Relaxed surfaces of Zn2Ti5N3 (R-3m)

Miller indices refer to the conventional cell with roughly a = 3.0 Å, c = 48.2 Å. A slab's termination, or an adsorbate's site, needn't be the most stable one. Unless it was free, the lattice is the bulk crystal's, which may come from another functional.

A (0001) slab (3 N, 5 Ti and 2 Zn atoms), relaxed in r2SCAN with the first 4 atoms held:
10
Lattice="3.0151 0 0 -1.5075 2.6111 0 0 0 28.1643" pbc="T T F"
Zn 0 0 11.792
Ti 1.508 0.87 13.998
N 0 1.741 15.044
Ti 0 0 16.303
Ti 0 0 7.346
N 0 1.741 8.481
Ti 1.508 0.87 9.596
N 1.508 0.87 17.559
Ti 0 1.741 18.622
Zn 0 0 20.733

A (0001) slab (3 N, 5 Ti and 2 Zn atoms), relaxed in r2SCAN with the first 3 atoms held:
10
Lattice="3.0151 0 0 -1.5075 2.6111 0 0 0 28.1531" pbc="T T F"
Ti 1.508 0.87 11.961
Zn 0 1.741 14.167
Ti 1.508 0.87 16.361
Ti 0 0 7.356
N 1.508 0.87 8.385
Ti 0 1.741 9.655
N 0 0 10.908
N 0 0 17.489
Ti 0 1.741 18.635
Zn 1.508 0.87 20.746

A (01-12) slab (12 N, 20 Ti and 8 Zn atoms), relaxed in r2SCAN:
40
Lattice="3.0151 0 0 0 15.7551 0 0 0 26.6788" pbc="T T F"
Ti 1.508 2.083 8.196
Zn 0 4.309 8.543
N 0 0.838 8.649
Ti 1.508 6.553 8.69
N 0 7.719 9.4
Ti 1.508 15.418 9.556
N 0 14.029 10.156
Ti 0 1.881 10.535
Ti 1.508 8.638 10.465
Zn 1.508 4.132 10.585
Ti 1.508 12.973 10.955
Ti 0 6.329 11.058
N 1.508 0.67 11.306
Zn 0 10.695 11.658
N 1.508 7.362 12.055
Ti 0 15.164 12.076
Zn 0 3.884 12.685
N 1.508 13.819 12.768
Ti 1.508 1.638 13.086
Ti 0 8.331 13.082
Ti 1.508 5.982 13.596
Ti 0 12.675 13.593
N 0 0.494 13.911
Zn 1.508 10.429 13.994
N 0 6.95 14.623
Ti 1.508 14.904 14.603
Zn 1.508 3.617 15.021
N 0 13.642 15.373
Ti 1.508 7.983 15.621
Ti 0 1.339 15.724
Zn 0 10.18 16.093
Ti 1.508 12.432 16.144
Ti 0 5.675 16.214
N 1.508 0.283 16.523
Ti 0 14.65 17.123
N 1.508 6.594 17.279
Ti 0 7.76 17.989
N 1.508 13.475 18.03
Zn 1.508 10.004 18.136
Ti 0 12.23 18.483

A (01-15) slab (15 N, 25 Ti and 10 Zn atoms), relaxed in r2SCAN with the first 21 atoms held:
50
Lattice="3.0151 0 0 1.5075 16.2521 0 0 0 28.4683" pbc="T T F"
N 3.015 13.407 11.675
Ti 1.508 12.166 12.233
Zn 3.015 2.948 12.382
N 1.508 6.378 12.431
Zn 3.015 9.808 12.481
Ti 1.508 0.59 12.63
N 1.508 15.601 13.188
Ti 3.015 7.228 13.571
Ti 3.015 14.155 13.689
Ti 1.508 4.829 13.808
N 1.508 12.708 14.191
Ti 3.015 11.467 14.749
Zn 1.508 2.249 14.897
N 3.015 5.679 14.947
Zn 1.508 9.109 14.997
Ti 1.508 16.143 15.145
N 3.015 14.902 15.704
Ti 1.508 6.529 16.087
Ti 1.508 13.455 16.205
Ti 3.015 4.13 16.323
N 3.015 12.009 16.706
Ti 1.508 1.82 7.761
N 3.015 0.539 8.04
Zn 3.015 3.969 8.291
Ti 3.015 15.503 8.761
Ti 1.508 6.085 8.931
N 1.508 14.041 9.115
Ti 3.015 12.875 9.719
N 3.015 7.06 9.841
Ti 3.015 1.262 10.081
Zn 1.508 10.551 10.171
Zn 1.508 3.502 10.28
N 3.015 16.23 10.679
Ti 1.508 7.881 10.993
Ti 1.508 14.839 11.2
Ti 3.015 5.506 11.304
Ti 1.508 10.731 17.27
Zn 3.015 1.562 17.357
N 1.508 4.959 17.445
Zn 3.015 8.411 17.441
Ti 3.015 15.405 17.671
N 1.508 14.227 18.271
Ti 3.015 5.839 18.587
Ti 3.015 12.742 18.616
Ti 1.508 3.454 18.843
N 1.508 11.434 19.316
Ti 3.015 10.162 19.645
Zn 1.508 7.869 19.782
N 3.015 4.222 20.037
Ti 1.508 5.283 20.82

A (10-11) slab (12 N, 20 Ti and 8 Zn atoms), relaxed in r2SCAN with the first 18 atoms held:
40
Lattice="3.0151 0 0 -1.5075 15.6828 0 0 0 27.2448" pbc="T T F"
N 1.508 8.059 11.511
N 1.508 1.499 11.876
Ti 0 13.622 12.073
Ti 0 9.229 12.318
Zn 0 4.794 12.564
Ti 0 0.29 12.815
Zn 1.508 11.468 13.065
Ti 1.508 7.033 13.311
Ti 1.508 2.64 13.556
N 0 14.764 13.753
N 0 8.204 14.118
N 0 1.644 14.483
Ti 1.508 13.767 14.681
Ti 1.508 9.374 14.925
Zn 1.508 4.939 15.171
Ti 1.508 0.435 15.422
Zn 0 11.613 15.672
Ti 0 7.178 15.919
Zn 0 4.525 8.348
Ti 1.508 6.757 8.281
Ti 1.508 2.293 8.544
N 0 8.002 8.811
N 0 1.163 9.221
Ti 1.508 9.074 9.717
Ti 1.508 0.167 10.316
Zn 1.508 4.684 10.39
Ti 0 6.908 10.687
Zn 0 11.236 10.667
Ti 0 2.505 10.912
N 1.508 14.609 11.157
Ti 0 2.751 16.183
N 1.508 14.945 16.339
N 1.508 8.278 16.808
N 1.508 1.832 17.131
Ti 0 13.881 17.3
Ti 0 9.495 17.393
Ti 0 0.541 17.925
Zn 1.508 11.677 18.127
N 0 15.207 19.024
Ti 1.508 14.07 19.592

A (01-18) slab (15 N, 25 Ti and 10 Zn atoms), relaxed in r2SCAN:
50
Lattice="3.0151 0 0 0 17.137 0 0 0 26.7473" pbc="T T F"
Ti 0 17.069 7.577
Ti 1.508 12.322 8.036
N 0 11.02 8.177
N 1.508 0.919 8.45
Zn 0 14.52 8.457
Ti 1.508 9.643 8.706
N 0 8.136 8.848
Ti 1.508 6.895 9.279
Zn 0 4.504 9.374
Ti 0 1.668 9.671
Ti 1.508 16.407 9.81
Ti 0 11.467 10.295
Zn 1.508 13.735 10.61
N 1.508 10.098 10.697
N 0 0.065 11
Ti 0 8.633 11.02
N 1.508 7.138 11.28
Zn 1.508 3.421 11.435
Ti 0 5.809 11.689
Ti 1.508 0.758 12.215
Ti 0 15.458 12.154
Ti 1.508 10.433 12.695
Zn 0 12.767 12.818
N 0 9.09 13.078
Ti 1.508 7.589 13.374
N 1.508 16.157 13.374
N 0 6.087 13.669
Zn 0 2.411 13.929
Ti 1.508 4.745 14.052
Ti 1.508 14.42 14.532
Ti 0 16.857 14.593
Ti 0 9.368 15.058
Zn 1.508 11.757 15.312
N 1.508 8.04 15.467
Ti 0 6.545 15.727
N 0 15.112 15.748
Zn 1.508 1.442 16.138
N 1.508 5.079 16.05
Ti 0 3.711 16.452
Ti 1.508 15.907 16.938
Ti 0 13.509 17.076
Zn 0 10.673 17.373
Ti 1.508 8.282 17.468
N 0 7.041 17.899
Ti 1.508 5.535 18.041
Zn 0 0.658 18.29
N 1.508 14.258 18.297
N 0 4.157 18.57
Ti 1.508 2.855 18.711
Ti 0 15.245 19.17

A (0 1 -1 11) slab (30 N, 50 Ti and 20 Zn atoms), relaxed in r2SCAN:
100
Lattice="3.0151 0 0 0 36.7073 0 0 0 25.8385" pbc="T T F"
N 0 19.757 7.42
N 0 11.573 8.222
Ti 1.508 12.886 8.242
Ti 0 18.073 8.276
N 1.508 30.014 8.309
Ti 0 31.324 8.345
Ti 1.508 20.435 8.386
Ti 1.508 36.396 8.392
Zn 0 4.897 8.514
N 0 8.603 8.497
Zn 1.508 23.31 8.525
N 1.508 27.041 8.524
Ti 1.508 10.122 8.55
Ti 0 28.558 8.609
Ti 0 2.061 8.664
Zn 0 15.166 8.724
Ti 1.508 7.31 8.759
Ti 0 25.746 8.769
Zn 1.508 33.587 8.83
N 1.508 18.658 9.501
N 0 0.283 9.632
Ti 0 11.697 10.378
Ti 1.508 16.77 10.426
Zn 0 21.955 10.436
Ti 1.508 30.103 10.47
Zn 1.508 3.565 10.55
N 1.508 10.297 10.583
N 0 28.701 10.647
Ti 0 35.154 10.564
Ti 0 8.798 10.71
Ti 1.508 27.202 10.744
N 1.508 7.279 10.775
Zn 1.508 13.979 10.821
Ti 0 19.168 10.833
N 0 25.68 10.78
Ti 1.508 0.819 10.93
Zn 0 32.378 10.932
Ti 0 5.912 11.008
Ti 1.508 24.305 10.98
N 0 17.32 11.743
N 1.508 35.688 11.89
Ti 1.508 10.346 12.61
Ti 0 15.436 12.625
Zn 1.508 20.593 12.72
Ti 0 28.717 12.675
N 0 8.98 12.819
Ti 1.508 33.805 12.762
Zn 0 2.233 12.855
Ti 1.508 7.457 12.919
Ti 0 25.811 12.919
N 1.508 27.337 12.853
N 0 5.934 13.019
Zn 0 12.681 12.983
N 1.508 24.284 12.986
Ti 1.508 17.816 13.076
Zn 1.508 31.028 13.118
Ti 1.508 4.568 13.229
Ti 0 22.905 13.164
Ti 0 36.185 13.213
N 1.508 15.934 13.949
N 0 34.301 14.096
Ti 0 9.002 14.83
Ti 1.508 14.095 14.909
Zn 0 19.243 14.906
Ti 1.508 27.316 14.859
Zn 1.508 0.935 15.017
Ti 0 32.453 15.006
Ti 0 6.116 15.129
N 1.508 7.635 15.063
Ti 1.508 24.42 15.094
N 0 25.941 15.058
N 0 22.921 15.191
N 1.508 4.617 15.256
Zn 1.508 11.349 15.288
Ti 0 16.467 15.275
Ti 1.508 21.519 15.369
Zn 0 29.666 15.403
Ti 1.508 34.851 15.413
Ti 0 3.217 15.46
N 0 14.631 16.206
N 1.508 32.963 16.338
Zn 1.508 18.034 17.008
Ti 1.508 7.604 17.08
Ti 0 25.876 17.069
Zn 0 36.455 17.114
Ti 0 12.853 17.174
Ti 0 23.064 17.229
Ti 1.508 4.792 17.288
N 0 6.311 17.341
Zn 0 10.017 17.325
N 1.508 24.58 17.315
Zn 1.508 28.312 17.314
Ti 1.508 15.226 17.446
Ti 0 20.297 17.494
N 1.508 21.607 17.53
Ti 1.508 31.186 17.452
Ti 1.508 2.028 17.597
N 0 3.341 17.616
Ti 0 33.549 17.562
N 0 31.864 18.418
